Relaxed structures from a DFT study of an adlayer of RhCp on Rh(211)

They can include metastable forms and reference structures, such as a clean host or a free molecule. Learned potentials proposed many of the starting structures, and made any amorphous part.

A slab (C25H25Rh125), relaxed in rev-vdW-DF2 with the first 60 atoms held:
175
Lattice="13.4753 0 0 -2.6951 13.2031 0 0 0 27.5" pbc="T T F"
Rh 6.738 0 6
Rh -0.27 1.32 6
Rh 6.199 2.641 6
Rh -0.808 3.961 6
Rh 5.66 5.281 6
Rh -1.347 6.601 6
Rh 5.121 7.922 6
Rh -1.887 9.242 6
Rh 4.582 10.562 6
Rh -2.426 11.883 6
Rh 2.156 0.44 6.778
Rh 8.624 1.76 6.778
Rh 1.617 3.081 6.778
Rh 8.085 4.401 6.778
Rh 1.078 5.721 6.778
Rh 7.546 7.042 6.778
Rh 0.539 8.362 6.778
Rh 7.007 9.682 6.778
Rh 0 11.002 6.778
Rh 6.468 12.323 6.778
Rh 11.05 0.88 7.556
Rh 4.043 2.2 7.556
Rh 10.511 3.521 7.556
Rh 3.504 4.841 7.556
Rh 9.972 6.161 7.556
Rh 2.965 7.482 7.556
Rh 9.433 8.802 7.556
Rh 2.426 10.122 7.556
Rh 8.894 11.443 7.556
Rh 1.887 12.763 7.556
Rh 0 0 8.334
Rh 6.468 1.32 8.334
Rh -0.539 2.641 8.334
Rh 5.929 3.961 8.334
Rh -1.078 5.281 8.334
Rh 5.39 6.601 8.334
Rh -1.617 7.922 8.334
Rh 4.851 9.242 8.334
Rh -2.156 10.562 8.334
Rh 4.312 11.883 8.334
Rh 8.894 0.44 9.112
Rh 1.887 1.76 9.112
Rh 8.355 3.081 9.112
Rh 1.347 4.401 9.112
Rh 7.816 5.721 9.112
Rh 0.808 7.042 9.112
Rh 7.277 8.362 9.112
Rh 0.27 9.682 9.112
Rh 6.738 11.002 9.112
Rh -0.269 12.323 9.112
Rh 4.312 0.88 9.89
Rh 10.78 2.2 9.89
Rh 3.773 3.521 9.89
Rh 10.241 4.841 9.89
Rh 3.234 6.161 9.89
Rh 9.702 7.482 9.89
Rh 2.695 8.802 9.89
Rh 9.163 10.122 9.89
Rh 2.156 11.443 9.89
Rh 8.624 12.763 9.89
Rh 6.72 0.009 10.643
Rh 6.19 2.629 10.639
Rh 12.647 3.952 10.647
Rh 5.106 7.92 10.627
Rh 11.566 9.247 10.64
Rh 11.038 11.873 10.64
Rh 13.184 1.316 10.661
Rh 5.635 5.28 10.653
Rh 12.11 6.596 10.651
Rh 4.559 10.562 10.653
Rh 2.129 0.434 11.42
Rh 8.614 1.761 11.4
Rh 1.595 3.079 11.397
Rh 8.048 4.394 11.402
Rh 1.04 5.713 11.413
Rh 7.505 7.038 11.408
Rh 0.501 8.352 11.403
Rh 6.971 9.684 11.415
Rh -0.032 10.993 11.395
Rh 6.433 12.323 11.412
Rh 11.043 0.887 12.199
Rh 4.036 2.2 12.184
Rh 10.52 3.514 12.211
Rh 3.499 4.836 12.169
Rh 9.951 6.151 12.171
Rh 2.963 7.476 12.188
Rh 9.432 8.806 12.18
Rh 2.417 10.126 12.162
Rh 8.869 11.459 12.197
Rh 1.884 12.753 12.181
Rh 6.469 1.327 13.022
Rh -0.519 2.656 13.023
Rh 5.931 3.958 13.033
Rh -1.62 7.939 13.029
Rh 4.843 9.237 13.024
Rh -2.145 10.568 13.024
Rh 10.747 13.166 12.982
Rh -1.063 5.264 13.052
Rh 5.406 6.629 13.068
Rh 4.325 11.914 13.06
Rh 8.881 0.459 13.703
Rh 8.335 3.084 13.689
Rh 1.362 4.398 13.722
Rh 7.805 5.729 13.729
Rh 0.795 7.038 13.722
Rh 7.279 8.377 13.711
Rh 0.268 9.698 13.702
Rh 6.734 11.015 13.737
Rh 1.865 1.756 13.787
Rh -0.301 12.316 13.753
Rh 4.278 0.86 14.399
Rh 3.716 3.512 14.425
Rh 10.199 4.876 14.42
Rh 3.219 6.15 14.427
Rh 9.649 7.487 14.417
Rh 2.635 8.778 14.414
Rh 9.125 10.113 14.418
Rh 2.133 11.412 14.418
Rh 10.731 2.247 14.549
Rh 8.623 12.773 14.541
Rh -0.224 1.254 15.255
Rh 5.619 5.176 15.315
Rh 12.039 6.646 15.291
Rh 4.491 10.509 15.292
Rh 2.174 0.43 15.992
C 10.06 1.394 16.429
H 8.972 1.437 16.499
H 8.166 4.2 16.516
H 5.884 8.274 16.48
H 7.196 10.603 16.549
C 10.826 0.137 16.558
H 1.265 6.9 16.57
H -0.37 9.067 16.611
C 10.941 2.495 16.698
H 5.966 2.637 16.734
C 7.171 4.533 16.809
C 0.202 6.895 16.809
C 5.46 9.222 16.796
C 6.144 10.477 16.798
C 6.013 3.706 16.932
C -0.659 8.045 16.852
H 0.876 11.218 16.945
C 12.165 0.519 17.019
H 10.62 3.495 16.987
H 7.66 12.448 16.968
H 4.958 0.338 17.12
C 12.254 1.949 17.058
C -0.58 5.74 17.141
C 6.793 5.884 17.117
H 7.464 6.741 17.103
H -0.217 4.716 17.165
C 11.509 7.606 17.228
C 4.105 9.455 17.201
C 5.207 11.496 17.182
C 4.916 4.55 17.317
H 3.331 8.7 17.324
C 0.495 12.163 17.331
H 5.41 12.559 17.277
C 3.915 0.196 17.396
C 5.405 5.89 17.447
C 11.557 6.18 17.404
H 10.635 8.241 17.357
C 3.954 10.863 17.438
H 3.891 4.234 17.496
H 10.112 13.023 17.547
H -0.477 2.521 17.615
H 10.721 5.557 17.715
H 4.817 6.748 17.759
H 3.051 11.355 17.788
C -0.829 12.397 17.816
C 3.032 1.194 17.93
H -1.613 11.647 17.894
H 3.287 2.231 18.125
C 1.774 0.576 18.192
H 0.911 1.063 18.636

A slab (C30H30Rh126), relaxed in rev-vdW-DF2 with the first 60 atoms held:
186
Lattice="13.4753 0 0 -2.6951 13.2031 0 0 0 27.5" pbc="T T F"
Rh 6.738 0 6
Rh -0.27 1.32 6
Rh 6.199 2.641 6
Rh -0.808 3.961 6
Rh 5.66 5.281 6
Rh -1.347 6.601 6
Rh 5.121 7.922 6
Rh -1.887 9.242 6
Rh 4.582 10.562 6
Rh -2.426 11.883 6
Rh 2.156 0.44 6.778
Rh 8.624 1.76 6.778
Rh 1.617 3.081 6.778
Rh 8.085 4.401 6.778
Rh 1.078 5.721 6.778
Rh 7.546 7.042 6.778
Rh 0.539 8.362 6.778
Rh 7.007 9.682 6.778
Rh 0 11.002 6.778
Rh 6.468 12.323 6.778
Rh 11.05 0.88 7.556
Rh 4.043 2.2 7.556
Rh 10.511 3.521 7.556
Rh 3.504 4.841 7.556
Rh 9.972 6.161 7.556
Rh 2.965 7.482 7.556
Rh 9.433 8.802 7.556
Rh 2.426 10.122 7.556
Rh 8.894 11.443 7.556
Rh 1.887 12.763 7.556
Rh 0 0 8.334
Rh 6.468 1.32 8.334
Rh -0.539 2.641 8.334
Rh 5.929 3.961 8.334
Rh -1.078 5.281 8.334
Rh 5.39 6.601 8.334
Rh -1.617 7.922 8.334
Rh 4.851 9.242 8.334
Rh -2.156 10.562 8.334
Rh 4.312 11.883 8.334
Rh 8.894 0.44 9.112
Rh 1.887 1.76 9.112
Rh 8.355 3.081 9.112
Rh 1.347 4.401 9.112
Rh 7.816 5.721 9.112
Rh 0.808 7.042 9.112
Rh 7.277 8.362 9.112
Rh 0.27 9.682 9.112
Rh 6.738 11.002 9.112
Rh -0.269 12.323 9.112
Rh 4.312 0.88 9.89
Rh 10.78 2.2 9.89
Rh 3.773 3.521 9.89
Rh 10.241 4.841 9.89
Rh 3.234 6.161 9.89
Rh 9.702 7.482 9.89
Rh 2.695 8.802 9.89
Rh 9.163 10.122 9.89
Rh 2.156 11.443 9.89
Rh 8.624 12.763 9.89
Rh 6.724 0.01 10.638
Rh 6.189 2.632 10.641
Rh 12.644 3.95 10.642
Rh 12.107 6.594 10.649
Rh 5.109 7.919 10.627
Rh 11.566 9.242 10.649
Rh 11.029 11.876 10.645
Rh 13.179 1.323 10.65
Rh 5.637 5.279 10.652
Rh 4.561 10.561 10.652
Rh 2.118 0.432 11.433
Rh 8.612 1.756 11.403
Rh 1.592 3.071 11.399
Rh 8.053 4.397 11.401
Rh 1.044 5.708 11.4
Rh 7.508 7.039 11.412
Rh 0.506 8.35 11.403
Rh 6.976 9.681 11.422
Rh -0.035 10.999 11.4
Rh 6.433 12.318 11.416
Rh 11.044 0.874 12.2
Rh 4.032 2.2 12.186
Rh 10.514 3.516 12.201
Rh 3.501 4.833 12.163
Rh 9.945 6.179 12.207
Rh 2.969 7.475 12.181
Rh 9.435 8.814 12.196
Rh 2.424 10.123 12.158
Rh 8.861 11.448 12.215
Rh 1.867 12.752 12.184
Rh 6.45 1.323 13.017
Rh -0.53 2.657 13.013
Rh 5.933 3.956 13.047
Rh -1.06 5.264 13.026
Rh -1.588 7.927 13.033
Rh 4.853 9.232 13.034
Rh -2.142 10.561 13.005
Rh 4.311 11.916 13.05
Rh 10.742 13.182 13.011
Rh 5.407 6.615 13.061
Rh 8.867 0.451 13.699
Rh 8.333 3.082 13.681
Rh 1.369 4.389 13.707
Rh 7.812 5.721 13.724
Rh 0.817 7.033 13.7
Rh 7.264 8.356 13.708
Rh 0.282 9.678 13.698
Rh 6.718 11.011 13.744
Rh 1.851 1.759 13.796
Rh -0.297 12.302 13.812
Rh 4.277 0.861 14.404
Rh 3.733 3.527 14.421
Rh 10.218 4.857 14.416
Rh 3.241 6.151 14.42
Rh 2.647 8.775 14.407
Rh 2.106 11.41 14.41
Rh 10.704 2.236 14.533
Rh 9.737 7.457 14.463
Rh 9.083 10.112 14.506
Rh 8.598 12.772 14.576
Rh 13.169 1.309 15.304
Rh 5.605 5.208 15.343
Rh -1.293 6.47 15.337
Rh 4.446 10.548 15.276
Rh 11.015 11.846 15.288
H -1.304 9.524 15.887
Rh 2.13 0.498 16.067
C 9.969 9.122 16.141
H 10.113 7.977 16.199
H 1.622 6.457 16.268
C 11.223 9.909 16.261
H 8.899 1.282 16.407
C 9.99 1.334 16.391
H 8.271 4.359 16.408
H 0.122 4.229 16.495
C 10.858 0.16 16.601
C 0.589 6.417 16.62
H 5.991 8.507 16.585
H 7.038 10.953 16.588
C 10.743 2.526 16.662
H 3.809 2.797 16.835
C 7.303 4.719 16.753
C -0.191 5.229 16.79
H 7.612 6.937 16.785
C 6.007 10.732 16.832
H 5.073 0.397 16.866
H 10.288 3.479 16.93
C 5.457 9.411 16.857
H 6.132 2.826 17.015
C 6.946 6.093 16.953
C 12.141 0.697 17.099
C 12.088 2.123 17.082
C 6.17 3.911 17.07
C -0.184 7.53 17.075
H 0.146 8.566 17.066
H 7.763 12.47 17.081
C 4.066 0.599 17.236
C 4.072 9.514 17.203
C 9.096 9.62 17.203
C 4.963 11.66 17.154
H 5.059 12.741 17.219
C 3.416 1.88 17.267
H 3.37 8.69 17.317
C 11.055 10.831 17.337
C 12.036 5.616 17.381
C 5.596 6.133 17.412
H 8.121 9.202 17.442
C 3.77 10.907 17.379
C 5.112 4.792 17.477
C -1.426 7.036 17.56
H 12.808 0.11 17.723
H 12.742 2.77 17.663
H 11.239 4.957 17.706
H 5.029 7.011 17.699
H 2.803 11.313 17.658
H 4.126 4.509 17.832
C 2.159 1.738 17.925
C 9.738 10.628 17.895
H -1.605 11.31 17.867
C 0.49 12.86 17.864
H 11.258 7.631 18.012
H 0.679 11.799 18.01
H 1.452 2.539 18.126
C 2.02 0.365 18.3
H 9.317 11.186 18.732
H -1.505 13.15 18.862

A slab (C30H30Rh126), relaxed in rev-vdW-DF2 with the first 60 atoms held:
186
Lattice="13.4753 0 0 -2.6951 13.2031 0 0 0 27.5" pbc="T T F"
Rh 6.738 0 6
Rh -0.27 1.32 6
Rh 6.199 2.641 6
Rh -0.808 3.961 6
Rh 5.66 5.281 6
Rh -1.347 6.601 6
Rh 5.121 7.922 6
Rh -1.887 9.242 6
Rh 4.582 10.562 6
Rh -2.426 11.883 6
Rh 2.156 0.44 6.778
Rh 8.624 1.76 6.778
Rh 1.617 3.081 6.778
Rh 8.085 4.401 6.778
Rh 1.078 5.721 6.778
Rh 7.546 7.042 6.778
Rh 0.539 8.362 6.778
Rh 7.007 9.682 6.778
Rh 0 11.002 6.778
Rh 6.468 12.323 6.778
Rh 11.05 0.88 7.556
Rh 4.043 2.2 7.556
Rh 10.511 3.521 7.556
Rh 3.504 4.841 7.556
Rh 9.972 6.161 7.556
Rh 2.965 7.482 7.556
Rh 9.433 8.802 7.556
Rh 2.426 10.122 7.556
Rh 8.894 11.443 7.556
Rh 1.887 12.763 7.556
Rh 0 0 8.334
Rh 6.468 1.32 8.334
Rh -0.539 2.641 8.334
Rh 5.929 3.961 8.334
Rh -1.078 5.281 8.334
Rh 5.39 6.601 8.334
Rh -1.617 7.922 8.334
Rh 4.851 9.242 8.334
Rh -2.156 10.562 8.334
Rh 4.312 11.883 8.334
Rh 8.894 0.44 9.112
Rh 1.887 1.76 9.112
Rh 8.355 3.081 9.112
Rh 1.347 4.401 9.112
Rh 7.816 5.721 9.112
Rh 0.808 7.042 9.112
Rh 7.277 8.362 9.112
Rh 0.27 9.682 9.112
Rh 6.738 11.002 9.112
Rh -0.269 12.323 9.112
Rh 4.312 0.88 9.89
Rh 10.78 2.2 9.89
Rh 3.773 3.521 9.89
Rh 10.241 4.841 9.89
Rh 3.234 6.161 9.89
Rh 9.702 7.482 9.89
Rh 2.695 8.802 9.89
Rh 9.163 10.122 9.89
Rh 2.156 11.443 9.89
Rh 8.624 12.763 9.89
Rh 6.724 0.01 10.639
Rh 6.188 2.632 10.641
Rh 12.644 3.949 10.643
Rh 12.107 6.594 10.649
Rh 5.109 7.919 10.627
Rh 11.566 9.242 10.648
Rh 11.029 11.876 10.646
Rh 13.179 1.323 10.651
Rh 5.637 5.279 10.652
Rh 4.56 10.561 10.652
Rh 2.117 0.432 11.433
Rh 8.612 1.756 11.403
Rh 1.592 3.07 11.399
Rh 8.053 4.397 11.4
Rh 1.043 5.707 11.399
Rh 7.508 7.039 11.412
Rh 0.506 8.35 11.403
Rh 6.975 9.681 11.423
Rh -0.035 10.998 11.4
Rh 6.432 12.318 11.417
Rh 11.043 0.875 12.2
Rh 4.031 2.201 12.185
Rh 10.514 3.516 12.2
Rh 3.5 4.833 12.162
Rh 9.945 6.179 12.205
Rh 2.969 7.475 12.18
Rh 9.435 8.814 12.195
Rh 2.424 10.122 12.159
Rh 8.86 11.447 12.216
Rh 1.867 12.751 12.183
Rh 6.449 1.324 13.017
Rh -0.53 2.656 13.014
Rh 5.933 3.956 13.046
Rh -1.06 5.264 13.026
Rh -1.587 7.927 13.032
Rh 4.853 9.232 13.034
Rh -2.143 10.56 13.007
Rh 10.74 13.182 13.011
Rh 5.408 6.615 13.06
Rh 4.31 11.916 13.051
Rh 8.866 0.451 13.698
Rh 8.332 3.083 13.681
Rh 1.369 4.389 13.706
Rh 7.813 5.721 13.723
Rh 0.817 7.033 13.699
Rh 7.263 8.356 13.708
Rh 0.28 9.678 13.699
Rh 6.713 11.01 13.746
Rh 1.85 1.759 13.798
Rh -0.299 12.301 13.812
Rh 4.274 0.861 14.401
Rh 3.733 3.527 14.42
Rh 10.218 4.858 14.415
Rh 3.242 6.15 14.42
Rh 2.644 8.773 14.406
Rh 2.104 11.41 14.41
Rh 10.704 2.238 14.532
Rh 9.741 7.457 14.462
Rh 9.081 10.114 14.509
Rh 8.593 12.773 14.573
Rh 13.166 1.307 15.306
Rh 5.606 5.206 15.342
Rh -1.291 6.469 15.337
Rh 4.446 10.546 15.276
Rh 11.011 11.847 15.288
H -1.291 9.55 15.939
Rh 2.131 0.492 16.069
C 9.981 9.116 16.131
H 10.14 7.974 16.194
H 1.623 6.42 16.263
C 11.22 9.921 16.282
H 8.887 1.297 16.404
C 9.978 1.345 16.387
H 8.292 4.405 16.404
H 0.094 4.214 16.497
C 10.839 0.164 16.593
C 0.59 6.396 16.617
H 5.977 8.501 16.595
H 7.001 10.959 16.647
C 10.74 2.531 16.662
C 7.316 4.742 16.749
H 3.909 2.727 16.818
C -0.205 5.219 16.792
H 7.582 6.964 16.793
H 5.053 0.277 16.906
H 10.292 3.486 16.93
C 5.432 9.398 16.867
C 5.968 10.725 16.869
H 6.183 2.825 16.999
C 6.932 6.108 16.956
C 12.124 0.691 17.096
C 12.082 2.117 17.085
C 6.2 3.911 17.061
C -0.167 7.521 17.07
H 0.177 8.552 17.057
H 7.736 12.475 17.067
C 4.039 9.484 17.183
C 9.066 9.611 17.157
C 4.909 11.639 17.18
C 4.056 0.53 17.267
C 3.465 1.84 17.26
H 3.344 8.651 17.274
C 11.004 10.847 17.349
H 4.994 12.72 17.261
C 12.028 5.625 17.385
C 5.581 6.119 17.414
H 8.094 9.177 17.372
C 3.719 10.872 17.368
C 5.124 4.768 17.472
C -1.414 7.045 17.56
H 2.74 11.261 17.632
H 12.786 0.098 17.718
H 12.738 2.756 17.672
H 11.223 4.977 17.713
H 4.996 6.985 17.705
H 4.143 4.462 17.825
C 2.191 1.769 17.898
C 9.675 10.632 17.865
H -1.684 11.348 17.899
C 0.431 12.846 17.9
H 11.28 7.651 18.012
H 1.518 2.605 18.068
H 0.573 11.782 18.074
C 1.985 0.411 18.298
H 9.221 11.189 18.685
H 1.128 0.042 18.854

A slab (C30H30Rh126), relaxed in rev-vdW-DF2 with the first 60 atoms held:
186
Lattice="13.4753 0 0 -2.6951 13.2031 0 0 0 27.5" pbc="T T F"
Rh 6.738 0 6
Rh -0.27 1.32 6
Rh 6.199 2.641 6
Rh -0.808 3.961 6
Rh 5.66 5.281 6
Rh -1.347 6.601 6
Rh 5.121 7.922 6
Rh -1.887 9.242 6
Rh 4.582 10.562 6
Rh -2.426 11.883 6
Rh 2.156 0.44 6.778
Rh 8.624 1.76 6.778
Rh 1.617 3.081 6.778
Rh 8.085 4.401 6.778
Rh 1.078 5.721 6.778
Rh 7.546 7.042 6.778
Rh 0.539 8.362 6.778
Rh 7.007 9.682 6.778
Rh 0 11.002 6.778
Rh 6.468 12.323 6.778
Rh 11.05 0.88 7.556
Rh 4.043 2.2 7.556
Rh 10.511 3.521 7.556
Rh 3.504 4.841 7.556
Rh 9.972 6.161 7.556
Rh 2.965 7.482 7.556
Rh 9.433 8.802 7.556
Rh 2.426 10.122 7.556
Rh 8.894 11.443 7.556
Rh 1.887 12.763 7.556
Rh 0 0 8.334
Rh 6.468 1.32 8.334
Rh -0.539 2.641 8.334
Rh 5.929 3.961 8.334
Rh -1.078 5.281 8.334
Rh 5.39 6.601 8.334
Rh -1.617 7.922 8.334
Rh 4.851 9.242 8.334
Rh -2.156 10.562 8.334
Rh 4.312 11.883 8.334
Rh 8.894 0.44 9.112
Rh 1.887 1.76 9.112
Rh 8.355 3.081 9.112
Rh 1.347 4.401 9.112
Rh 7.816 5.721 9.112
Rh 0.808 7.042 9.112
Rh 7.277 8.362 9.112
Rh 0.27 9.682 9.112
Rh 6.738 11.002 9.112
Rh -0.269 12.323 9.112
Rh 4.312 0.88 9.89
Rh 10.78 2.2 9.89
Rh 3.773 3.521 9.89
Rh 10.241 4.841 9.89
Rh 3.234 6.161 9.89
Rh 9.702 7.482 9.89
Rh 2.695 8.802 9.89
Rh 9.163 10.122 9.89
Rh 2.156 11.443 9.89
Rh 8.624 12.763 9.89
Rh 6.72 0.008 10.642
Rh 6.188 2.629 10.639
Rh 12.644 3.949 10.642
Rh 12.108 6.596 10.648
Rh 5.109 7.916 10.622
Rh 11.567 9.243 10.649
Rh 11.04 11.878 10.643
Rh 13.182 1.321 10.653
Rh 5.637 5.276 10.65
Rh 4.561 10.558 10.651
Rh 2.123 0.43 11.437
Rh 8.609 1.751 11.402
Rh 1.589 3.07 11.403
Rh 8.051 4.396 11.399
Rh 1.043 5.71 11.4
Rh 7.509 7.041 11.413
Rh 0.507 8.353 11.406
Rh 6.983 9.683 11.419
Rh -0.029 10.998 11.409
Rh 6.439 12.315 11.415
Rh 11.044 0.871 12.187
Rh 4.027 2.201 12.188
Rh 10.508 3.514 12.195
Rh 3.498 4.832 12.161
Rh 9.949 6.181 12.204
Rh 2.967 7.482 12.183
Rh 9.436 8.816 12.195
Rh 2.421 10.124 12.171
Rh 8.881 11.447 12.197
Rh 1.867 12.749 12.206
Rh 6.444 1.318 13.017
Rh -0.542 2.659 13.017
Rh 5.931 3.949 13.046
Rh -1.06 5.267 13.02
Rh 5.403 6.612 13.038
Rh -1.587 7.931 13.034
Rh 4.862 9.232 13.02
Rh -2.138 10.562 13.014
Rh 4.324 11.894 13.031
Rh 10.753 13.182 13.018
Rh 8.858 0.446 13.691
Rh 8.321 3.084 13.68
Rh 1.366 4.389 13.706
Rh 7.814 5.718 13.719
Rh 0.818 7.039 13.709
Rh 7.261 8.357 13.71
Rh 0.284 9.674 13.708
Rh 1.835 1.76 13.797
Rh 6.709 10.999 13.756
Rh -0.282 12.306 13.842
Rh 4.263 0.885 14.424
Rh 3.745 3.534 14.425
Rh 10.212 4.848 14.409
Rh 3.224 6.143 14.413
Rh 2.667 8.756 14.427
Rh 10.676 2.223 14.52
Rh 9.735 7.462 14.452
Rh 9.067 10.122 14.505
Rh 2.102 11.425 14.459
Rh 8.601 12.76 14.527
Rh 13.109 1.312 15.312
Rh 5.598 5.259 15.311
Rh -1.312 6.46 15.328
Rh 4.599 10.572 15.255
Rh 11.024 11.85 15.295
H -1.354 9.485 15.932
Rh 2.098 0.581 16.099
H 9.982 8.015 16.231
C 9.905 9.159 16.163
H 8.784 1.041 16.281
C 9.868 1.168 16.322
H 1.56 6.414 16.328
C 11.183 9.902 16.292
H 0.061 4.176 16.449
H 8.42 5.688 16.366
C 10.798 0.053 16.547
H 6.64 7.702 16.53
C 10.528 2.406 16.639
C 7.378 5.588 16.674
C 0.523 6.362 16.664
C 2.939 11.092 16.735
H 1.89 11.418 16.655
H 3.114 3.233 16.791
C -0.257 5.167 16.769
C 6.443 6.668 16.808
H 4.106 13.019 16.836
H 10 3.319 16.916
C 4.091 11.938 16.947
H 7.76 12.285 16.907
H 4.941 1.218 16.973
H 2.706 8.859 17.003
C 3.364 9.73 16.982
C 12.036 0.661 17.08
C 11.884 2.08 17.077
H 7.152 3.382 17.054
C 6.715 4.379 17.06
C -0.269 7.458 17.13
H 0.051 8.496 17.174
C 9.016 9.732 17.177
C 3.904 1.173 17.308
C 2.959 2.257 17.257
C 11.946 5.532 17.325
C 5.217 6.134 17.316
C 11.032 10.85 17.348
C 5.186 11.11 17.34
H 8.001 9.389 17.37
C 4.74 9.752 17.366
C 5.39 4.718 17.472
H 11.137 4.857 17.585
H 4.316 6.694 17.555
C 11.948 6.945 17.552
H 6.179 11.456 17.611
H 12.731 0.118 17.712
H 12.481 2.773 17.665
H 5.328 8.895 17.676
C 1.763 1.838 17.912
H 4.659 4.029 17.881
C 9.694 10.714 17.875
H -1.616 11.318 17.875
C 3.269 0.082 17.995
H 11.141 7.524 17.995
H 0.888 2.454 18.083
H 1.032 12.335 18.255
C 1.957 0.496 18.364
H 9.279 11.307 18.691
H -1.452 13.117 18.94

A slab (C35H35Rh127), relaxed in rev-vdW-DF2 with the first 60 atoms held:
197
Lattice="13.4753 0 0 -2.6951 13.2031 0 0 0 27.5" pbc="T T F"
Rh 6.738 0 6
Rh -0.27 1.32 6
Rh 6.199 2.641 6
Rh -0.808 3.961 6
Rh 5.66 5.281 6
Rh -1.347 6.601 6
Rh 5.121 7.922 6
Rh -1.887 9.242 6
Rh 4.582 10.562 6
Rh -2.426 11.883 6
Rh 2.156 0.44 6.778
Rh 8.624 1.76 6.778
Rh 1.617 3.081 6.778
Rh 8.085 4.401 6.778
Rh 1.078 5.721 6.778
Rh 7.546 7.042 6.778
Rh 0.539 8.362 6.778
Rh 7.007 9.682 6.778
Rh 0 11.002 6.778
Rh 6.468 12.323 6.778
Rh 11.05 0.88 7.556
Rh 4.043 2.2 7.556
Rh 10.511 3.521 7.556
Rh 3.504 4.841 7.556
Rh 9.972 6.161 7.556
Rh 2.965 7.482 7.556
Rh 9.433 8.802 7.556
Rh 2.426 10.122 7.556
Rh 8.894 11.443 7.556
Rh 1.887 12.763 7.556
Rh 0 0 8.334
Rh 6.468 1.32 8.334
Rh -0.539 2.641 8.334
Rh 5.929 3.961 8.334
Rh -1.078 5.281 8.334
Rh 5.39 6.601 8.334
Rh -1.617 7.922 8.334
Rh 4.851 9.242 8.334
Rh -2.156 10.562 8.334
Rh 4.312 11.883 8.334
Rh 8.894 0.44 9.112
Rh 1.887 1.76 9.112
Rh 8.355 3.081 9.112
Rh 1.347 4.401 9.112
Rh 7.816 5.721 9.112
Rh 0.808 7.042 9.112
Rh 7.277 8.362 9.112
Rh 0.27 9.682 9.112
Rh 6.738 11.002 9.112
Rh -0.269 12.323 9.112
Rh 4.312 0.88 9.89
Rh 10.78 2.2 9.89
Rh 3.773 3.521 9.89
Rh 10.241 4.841 9.89
Rh 3.234 6.161 9.89
Rh 9.702 7.482 9.89
Rh 2.695 8.802 9.89
Rh 9.163 10.122 9.89
Rh 2.156 11.443 9.89
Rh 8.624 12.763 9.89
Rh 13.181 1.308 10.631
Rh 6.18 2.644 10.648
Rh 12.652 3.965 10.628
Rh 5.641 5.286 10.643
Rh 5.1 7.91 10.646
Rh 11.571 9.247 10.645
Rh 4.572 10.564 10.645
Rh 11.03 11.879 10.638
Rh 12.102 6.604 10.65
Rh 4.025 13.196 10.654
Rh 2.125 0.43 11.408
Rh 8.59 1.76 11.413
Rh 1.581 3.078 11.409
Rh 8.047 4.403 11.412
Rh 1.061 5.724 11.408
Rh 7.523 7.037 11.411
Rh 0.519 8.358 11.407
Rh 6.978 9.674 11.438
Rh -0.018 10.996 11.402
Rh 6.444 12.315 11.416
Rh 11.046 0.884 12.163
Rh 4.03 2.181 12.205
Rh 10.494 3.517 12.191
Rh 3.487 4.847 12.21
Rh 9.966 6.161 12.181
Rh 2.968 7.495 12.192
Rh 9.411 8.782 12.219
Rh 2.411 10.109 12.205
Rh 8.871 11.436 12.204
Rh 1.898 12.752 12.193
Rh 0.004 0.002 13.023
Rh 6.505 1.332 13.042
Rh -0.533 2.644 13.001
Rh 5.917 3.981 13.028
Rh -1.073 5.294 12.967
Rh 5.39 6.602 13.009
Rh -1.586 7.935 13.022
Rh 4.836 9.254 13.012
Rh 11.307 10.583 13.008
Rh 4.322 11.883 12.995
Rh 8.921 0.454 13.709
Rh 1.881 1.752 13.722
Rh 8.345 3.1 13.725
Rh 7.812 5.746 13.712
Rh 0.81 7.051 13.681
Rh 0.254 9.688 13.749
Rh -0.291 12.315 13.692
Rh 1.314 4.392 13.758
Rh 7.245 8.354 13.819
Rh 6.734 11.022 13.849
Rh 4.311 0.901 14.442
Rh 10.776 2.192 14.442
Rh 3.721 3.495 14.419
Rh 8.578 12.774 14.437
Rh 10.189 4.851 14.487
Rh 3.171 6.118 14.527
Rh 9.705 7.496 14.472
Rh 9.152 10.126 14.478
Rh 2.061 11.417 14.509
Rh 2.689 8.803 14.557
Rh 12.583 3.969 15.212
Rh 11.558 9.299 15.232
Rh 13.164 1.326 15.335
Rh 6.126 2.744 15.331
Rh 5.083 7.906 15.302
Rh 4.556 10.591 15.288
H 7.242 0.039 15.631
H -0.69 6.536 15.729
Rh 7.021 9.582 16.125
C 3.944 12.493 16.141
H 4.754 0.48 16.211
C 12.137 5.797 16.195
C 10.674 6.021 16.201
H 10.424 7.134 16.208
H -1.733 12.084 16.164
C 2.467 12.607 16.186
H 8.867 3.515 16.308
H 6.831 5.327 16.431
H 1.095 6.417 16.407
C 2.123 6.765 16.386
H 2.485 1.115 16.481
C 7.851 3.324 16.643
H -0.084 8.128 16.607
C 2.512 8.165 16.608
H -0.184 10.761 16.604
C -2.051 13.028 16.597
C 1.435 1.006 16.748
C 6.787 4.284 16.748
C 3.241 5.909 16.655
H 3.129 4.856 16.917
H 1.81 8.896 17.021
C 12.806 0.098 17.109
C 4.358 6.758 17.072
C 3.9 8.113 17.102
C -0.839 8.698 17.138
H 9.723 10.442 17.142
H 7.976 1.174 17.23
C 7.384 2.08 17.157
C -0.862 10.132 17.179
C 4.363 11.703 17.246
H 9.296 12.591 17.183
C 0.6 2.026 17.297
C 5.663 3.608 17.327
C 12.461 4.901 17.257
H 9.132 7.823 17.324
C 10.18 5.282 17.364
C 8.762 10.037 17.449
C 2.064 11.87 17.389
C 12.773 1.468 17.525
H 0.921 3.034 17.536
C 6.037 2.249 17.573
H 4.711 4.05 17.592
H 5.213 6.37 17.623
C 8.461 8.638 17.561
H -0.033 4.811 17.725
H 9.148 5.287 17.707
H 4.316 8.897 17.725
H 5.362 11.747 17.663
H 1.046 11.791 17.761
H 11.917 1.987 17.944
C 7.627 10.764 17.932
H 5.41 1.489 18.035
C 11.221 4.602 17.954
C 3.178 11.332 17.993
H 7.533 11.845 18.004
C 7.157 8.504 18.108
H 6.661 7.57 18.35
C -1.577 8.223 18.267
C 6.643 9.814 18.34
C -1.602 10.508 18.333
H 11.723 7.181 18.524
H -1.811 11.525 18.661
H 11.137 3.963 18.834
H 5.686 10.043 18.799
H 3.163 10.722 18.898
C 11.451 9.335 18.993
H 10.843 9.301 19.896
